Relaxed structures: Pnma YCuS2(100) on Pm-3m SrTiO3(100)

3 cells of YCuS2(100) on 5 of SrTiO3(100), with [010] along [010]; the film is strained by +4.4% and −0.7% in the plane and −2.0% along its normal. The learned potential PET-MAD placed the film on the substrate, for up to three pairs of terminations. DFT then relaxed up to 6 Å on each side of the interface, with the rest of the substrate held and the rest of the film rigid, and the same atoms of each slab alone.

The interface (18 Cu, 75 O, 36 S, 25 Sr, 25 Ti and 18 Y atoms), relaxed in r2SCAN+rVV10:
197
Lattice="3.902 0 0 0 19.5099 0 0 0 51.2" pbc="T T F"
O 1.948 1.948 6.714
O 1.948 5.85 6.714
O 1.948 9.752 6.714
O 1.948 13.654 6.714
O 1.948 17.556 6.714
Sr 0.004 0.002 6.923
Sr 0.004 3.904 6.923
Sr 0.004 7.806 6.923
Sr 0.004 11.708 6.923
Sr 0.004 15.61 6.923
Ti 1.952 1.952 8.615
Ti 1.952 5.854 8.615
Ti 1.952 9.756 8.615
Ti 1.952 13.658 8.615
Ti 1.952 17.56 8.615
O 3.901 1.949 8.66
O 1.95 3.9 8.659
O 3.901 5.851 8.66
O 1.95 7.802 8.659
O 3.901 9.753 8.66
O 1.95 11.704 8.659
O 3.901 13.655 8.66
O 1.95 15.606 8.659
O 3.901 17.557 8.66
O 1.95 19.508 8.659
O 1.95 1.949 10.626
O 1.95 5.851 10.626
O 1.95 9.753 10.626
O 1.95 13.655 10.626
O 1.95 17.557 10.626
Sr 0.002 0.001 10.668
Sr 0.002 3.903 10.668
Sr 0.002 7.805 10.668
Sr 0.002 11.707 10.668
Sr 0.002 15.609 10.668
O 1.951 0 12.561
O 0 1.951 12.561
Ti 1.951 1.951 12.561
O 1.951 3.902 12.561
O 0 5.853 12.561
Ti 1.951 5.853 12.561
O 1.951 7.804 12.561
O 0 9.755 12.561
Ti 1.951 9.755 12.561
O 1.951 11.706 12.561
O 0 13.657 12.561
Ti 1.951 13.657 12.561
O 1.951 15.608 12.561
O 0 17.559 12.561
Ti 1.951 17.559 12.561
Sr 0 0 14.512
O 1.951 1.951 14.512
Sr 0 3.902 14.512
O 1.951 5.853 14.512
Sr 0 7.804 14.512
O 1.951 9.755 14.512
Sr 0 11.706 14.512
O 1.951 13.657 14.512
Sr 0 15.608 14.512
O 1.951 17.559 14.512
O 1.951 0 16.463
O 0 1.951 16.463
Ti 1.951 1.951 16.463
O 1.951 3.902 16.463
O 0 5.853 16.463
Ti 1.951 5.853 16.463
O 1.951 7.804 16.463
O 0 9.755 16.463
Ti 1.951 9.755 16.463
O 1.951 11.706 16.463
O 0 13.657 16.463
Ti 1.951 13.657 16.463
O 1.951 15.608 16.463
O 0 17.559 16.463
Ti 1.951 17.559 16.463
Sr 0 0 18.414
O 1.951 1.951 18.414
Sr 0 3.902 18.414
O 1.951 5.853 18.414
Sr 0 7.804 18.414
O 1.951 9.755 18.414
Sr 0 11.706 18.414
O 1.951 13.657 18.414
Sr 0 15.608 18.414
O 1.951 17.559 18.414
O 0.002 1.933 20.348
O 1.953 3.909 20.258
Ti 1.946 5.808 20.334
Ti 1.946 9.771 20.338
O 1.953 11.712 20.34
O 1.953 15.622 20.317
Ti 1.949 17.535 20.322
Ti 1.949 1.959 20.379
O 0.002 5.858 20.362
O 1.951 7.804 20.413
O 0 9.751 20.39
O 0.002 13.658 20.371
Ti 1.949 13.65 20.383
O 0.002 17.571 20.399
O 1.954 19.493 20.444
Sr 3.894 7.714 22.194
Sr 0.003 0.077 22.261
O 1.956 2.129 22.283
Sr 3.895 3.869 22.28
O 1.958 5.625 22.333
O 1.947 9.928 22.346
O 1.955 13.734 22.313
Sr 0 15.521 22.299
Sr 3.901 11.779 22.357
O 1.953 17.386 22.378
O 1.954 7.827 23.671
O 1.959 0.011 23.931
O 0.011 2.209 24.226
Ti 1.88 5.881 24.231
Ti 1.939 9.606 24.162
O 1.961 11.67 24.217
O 0.006 13.867 24.231
Ti 1.951 17.612 24.173
Ti 1.958 1.814 24.349
O 0.026 5.728 24.289
Ti 1.955 13.469 24.388
O 0.007 17.531 24.511
O 1.959 15.777 24.619
O 0.017 9.608 24.682
O 1.973 4.033 24.837
Y 0.006 15.655 26.022
Y 0.011 3.624 26.106
S 1.972 7.29 26.305
S 1.963 1.541 26.578
S 1.958 13.803 26.649
Y 0.017 8.938 27.03
S 1.965 17.142 27.837
S 1.968 10.543 28.09
S 1.966 4.279 28.156
Cu 1.966 19.454 28.317
Cu 1.966 6.552 28.449
Cu 1.967 12.863 28.675
Cu 0.015 17.884 29.205
Cu 0.015 4.994 29.319
Cu 0.016 11.373 29.269
S 0.015 0.732 29.366
S 0.016 7.429 29.361
S 0.015 13.75 29.482
Y 1.966 2.409 30.363
Y 1.966 15.475 30.375
Y 1.967 8.978 30.521
S 0.015 4.024 31.353
S 0.015 10.527 31.353
S 0.015 17.031 31.353
S 1.968 0.772 32.549
S 1.968 7.276 32.549
S 1.968 13.779 32.549
Y 0.017 5.7 33.461
Y 0.017 12.203 33.461
Y 0.017 18.706 33.461
Cu 1.966 1.73 34.638
Cu 1.966 8.234 34.638
Cu 1.966 14.737 34.638
S 1.968 4.137 34.723
S 1.968 10.64 34.723
S 1.968 17.143 34.723
S 0.014 0.86 35.746
S 0.014 7.363 35.746
S 0.014 13.866 35.746
Cu 0.018 3.272 35.828
Cu 0.018 9.775 35.828
Cu 0.018 16.278 35.828
Y 1.966 5.801 37.01
Y 1.966 12.304 37.01
Y 1.966 18.808 37.01
S 0.016 4.221 37.92
S 0.016 10.724 37.92
S 0.016 17.228 37.92
S 1.966 0.969 39.118
S 1.966 7.473 39.118
S 1.966 13.976 39.118
Y 0.015 2.534 40.014
Y 0.015 9.037 40.014
Y 0.015 15.54 40.014
Cu 1.966 0.071 41.245
S 1.966 4.187 41.193
Cu 1.966 6.574 41.245
S 1.966 10.691 41.193
Cu 1.966 13.077 41.245
S 1.966 17.194 41.193
S 0.016 0.919 42.349
S 0.016 7.423 42.349
S 0.016 13.926 42.349
Cu 0.024 5.013 42.434
Cu 0.024 11.516 42.434
Cu 0.024 18.02 42.434
Y 1.967 2.727 43.417
Y 1.967 9.23 43.417
Y 1.967 15.733 43.417
S 0.016 4.028 44.497
S 0.016 10.532 44.497
S 0.016 17.035 44.497

The strained slab of Pnma YCuS2(100) alone (18 Cu, 36 S and 18 Y atoms), relaxed in r2SCAN+rVV10:
72
Lattice="3.902 0 0 0 19.5099 0 0 0 32" pbc="T T F"
S 1.974 0.911 6.753
S 1.974 7.413 6.753
S 1.973 13.917 6.753
Y 0.023 2.245 7.804
Y 0.023 8.748 7.804
Y 0.022 15.251 7.805
Cu 1.974 6.463 8.831
Cu 1.971 12.968 8.832
Cu 1.974 19.47 8.831
S 1.973 4.06 8.86
S 1.973 10.563 8.86
S 1.973 17.067 8.86
S 0.022 0.785 10.044
Cu 0.021 4.881 9.985
S 0.022 7.288 10.044
Cu 0.021 11.384 9.985
S 0.022 13.791 10.044
Cu 0.021 17.888 9.985
Y 1.973 2.456 11.213
Y 1.973 8.959 11.213
Y 1.973 15.463 11.213
S 0.022 4.015 12.117
S 0.022 10.518 12.117
S 0.022 17.022 12.117
S 1.974 0.763 13.313
S 1.974 7.267 13.313
S 1.974 13.77 13.313
Y 0.023 5.691 14.225
Y 0.023 12.194 14.225
Y 0.023 18.697 14.225
Cu 1.973 1.721 15.402
Cu 1.973 8.225 15.402
Cu 1.973 14.728 15.402
S 1.974 4.128 15.487
S 1.974 10.631 15.487
S 1.974 17.134 15.487
S 0.02 0.85 16.511
S 0.02 7.354 16.511
S 0.02 13.857 16.511
Cu 0.024 3.263 16.593
Cu 0.024 9.766 16.593
Cu 0.024 16.269 16.593
Y 1.972 5.792 17.774
Y 1.972 12.295 17.774
Y 1.972 18.799 17.774
S 0.022 4.212 18.684
S 0.022 10.715 18.684
S 0.022 17.219 18.684
S 1.972 0.96 19.882
S 1.972 7.464 19.882
S 1.972 13.967 19.882
Y 0.021 2.525 20.778
Y 0.021 9.028 20.778
Y 0.021 15.531 20.778
Cu 1.973 0.062 22.009
S 1.973 4.178 21.957
Cu 1.973 6.565 22.009
S 1.973 10.681 21.957
Cu 1.973 13.068 22.009
S 1.973 17.185 21.957
S 0.022 0.91 23.113
S 0.022 7.413 23.113
S 0.022 13.917 23.113
Cu 0.03 5.004 23.198
Cu 0.03 11.507 23.198
Cu 0.03 18.011 23.198
Y 1.973 2.718 24.181
Y 1.973 9.221 24.181
Y 1.973 15.724 24.181
S 0.022 4.019 25.261
S 0.022 10.523 25.261
S 0.022 17.026 25.261

The interface (18 Cu, 75 O, 36 S, 25 Sr, 25 Ti and 18 Y atoms), relaxed in r2SCAN+rVV10:
197
Lattice="3.902 0 0 0 19.5099 0 0 0 51.84" pbc="T T F"
O 1.989 0.034 6.601
O 0.046 1.979 6.607
O 1.989 3.936 6.601
O 0.046 5.881 6.607
O 1.989 7.838 6.601
O 0.046 9.783 6.607
O 1.989 11.74 6.601
O 0.046 13.685 6.607
O 1.989 15.642 6.601
O 0.046 17.587 6.607
Ti 1.89 1.905 6.695
Ti 1.89 5.807 6.695
Ti 1.89 9.709 6.695
Ti 1.89 13.611 6.695
Ti 1.89 17.513 6.695
Sr 3.867 3.886 8.435
Sr 3.867 7.788 8.435
Sr 3.867 11.69 8.435
Sr 3.867 15.592 8.435
Sr 3.867 19.494 8.435
O 1.97 1.957 8.535
O 1.97 5.859 8.535
O 1.97 9.761 8.535
O 1.97 13.663 8.535
O 1.97 17.565 8.535
O 1.979 0 10.486
Ti 1.908 1.948 10.503
O 0.022 1.952 10.486
O 1.979 3.902 10.486
Ti 1.908 5.85 10.503
O 0.022 5.854 10.486
O 1.979 7.804 10.486
O 0.022 9.755 10.486
Ti 1.908 9.752 10.503
O 1.979 11.706 10.486
O 0.022 13.657 10.486
Ti 1.908 13.654 10.503
O 1.979 15.608 10.486
O 0.022 17.559 10.486
Ti 1.908 17.556 10.503
Sr 0 0 12.425
O 1.951 1.951 12.425
Sr 0 3.902 12.425
O 1.951 5.853 12.425
Sr 0 7.804 12.425
O 1.951 9.755 12.425
Sr 0 11.706 12.425
O 1.951 13.657 12.425
Sr 0 15.608 12.425
O 1.951 17.559 12.425
O 1.951 0 14.376
O 0 1.951 14.376
Ti 1.951 1.951 14.376
O 1.951 3.902 14.376
O 0 5.853 14.376
Ti 1.951 5.853 14.376
O 1.951 7.804 14.376
O 0 9.755 14.376
Ti 1.951 9.755 14.376
O 1.951 11.706 14.376
O 0 13.657 14.376
Ti 1.951 13.657 14.376
O 1.951 15.608 14.376
O 0 17.559 14.376
Ti 1.951 17.559 14.376
Sr 0 0 16.327
O 1.951 1.951 16.327
Sr 0 3.902 16.327
O 1.951 5.853 16.327
Sr 0 7.804 16.327
O 1.951 9.755 16.327
Sr 0 11.706 16.327
O 1.951 13.657 16.327
Sr 0 15.608 16.327
O 1.951 17.559 16.327
O 1.951 0 18.278
O 0 1.951 18.278
Ti 1.951 1.951 18.278
O 1.951 3.902 18.278
O 0 5.853 18.278
Ti 1.951 5.853 18.278
O 1.951 7.804 18.278
O 0 9.755 18.278
Ti 1.951 9.755 18.278
O 1.951 11.706 18.278
O 0 13.657 18.278
Ti 1.951 13.657 18.278
O 1.951 15.608 18.278
O 0 17.559 18.278
Ti 1.951 17.559 18.278
Sr 0 0.089 20.25
O 1.951 1.961 20.175
Sr 0 3.784 20.224
Sr 0 7.907 20.207
O 1.951 9.635 20.195
Sr 0 11.663 20.222
O 1.951 13.756 20.196
Sr 0 15.484 20.218
O 1.951 5.92 20.294
O 1.951 17.512 20.312
O 1.951 11.678 22.007
O 0 1.965 22.096
Ti 1.951 5.834 22.113
O 0 9.691 22.147
O 0 13.652 22.124
Ti 1.952 17.57 22.145
O 1.951 3.951 22.196
O 1.95 19.479 22.158
Ti 1.951 1.884 22.29
Ti 1.951 9.693 22.302
Ti 1.951 13.54 22.25
O 0 5.852 22.376
O 1.95 15.677 22.379
O 1.951 7.72 22.464
O 3.901 17.591 22.474
Sr 0 3.841 23.969
Sr 3.901 15.453 23.997
O 1.951 1.938 24.055
O 1.951 9.962 24.064
Sr 0 11.608 24.053
O 1.951 13.456 24.073
Sr 3.901 7.644 24.275
Sr 0.001 0.078 24.404
O 1.952 5.66 24.919
O 1.952 18.143 25.045
S 0.001 3.061 26.632
S 0.001 9.62 26.561
S 0.001 15.727 26.726
Y 1.952 4.848 26.958
Y 1.952 17.504 27.068
Y 1.952 10.958 27.732
S 0.001 19.17 28.427
S 0.001 6.293 28.464
S 0.001 12.667 28.61
Cu 0.001 2.056 28.727
Cu 0.001 8.613 28.662
Cu 0.002 15.093 28.889
Cu 1.952 0.544 29.671
S 1.952 2.981 29.666
Cu 1.952 6.973 29.682
Cu 1.953 13.589 29.737
S 1.952 9.401 29.821
S 1.952 15.958 29.776
Y 0.001 4.519 30.834
Y 0.001 17.609 30.842
Y 0.001 11.096 30.992
S 1.952 6.15 31.799
S 1.952 12.653 31.799
S 1.952 19.157 31.799
S 0.002 2.898 32.994
S 0.002 9.402 32.994
S 0.002 15.905 32.994
Y 1.954 1.322 33.906
Y 1.954 7.826 33.906
Y 1.954 14.329 33.906
Cu 0.001 3.856 35.084
Cu 0.001 10.36 35.084
Cu 0.001 16.863 35.084
S 0.003 6.263 35.168
S 0.003 12.766 35.168
S 0.003 19.269 35.168
S 1.951 2.985 36.192
S 1.951 9.489 36.192
S 1.951 15.992 36.192
Cu 1.954 5.397 36.273
Cu 1.954 11.901 36.273
Cu 1.954 18.404 36.273
Y 0.001 1.424 37.455
Y 0.001 7.927 37.455
Y 0.001 14.43 37.455
S 1.952 6.347 38.365
S 1.952 12.85 38.365
S 1.952 19.354 38.365
S 0.001 3.095 39.563
S 0.001 9.599 39.563
S 0.001 16.102 39.563
Y 1.951 4.66 40.459
Y 1.951 11.163 40.459
Y 1.951 17.666 40.459
S 0.001 6.313 41.638
S 0.001 12.816 41.638
S 0.001 19.32 41.638
Cu 0.001 2.197 41.69
Cu 0.001 8.7 41.69
Cu 0.001 15.203 41.69
S 1.953 3.045 42.794
S 1.953 9.549 42.794
S 1.953 16.052 42.794
Cu 1.961 0.636 42.88
Cu 1.961 7.139 42.88
Cu 1.961 13.642 42.88
Y 0.002 4.853 43.862
Y 0.002 11.356 43.862
Y 0.002 17.859 43.862
S 1.953 6.154 44.942
S 1.953 12.658 44.942
S 1.953 19.161 44.942
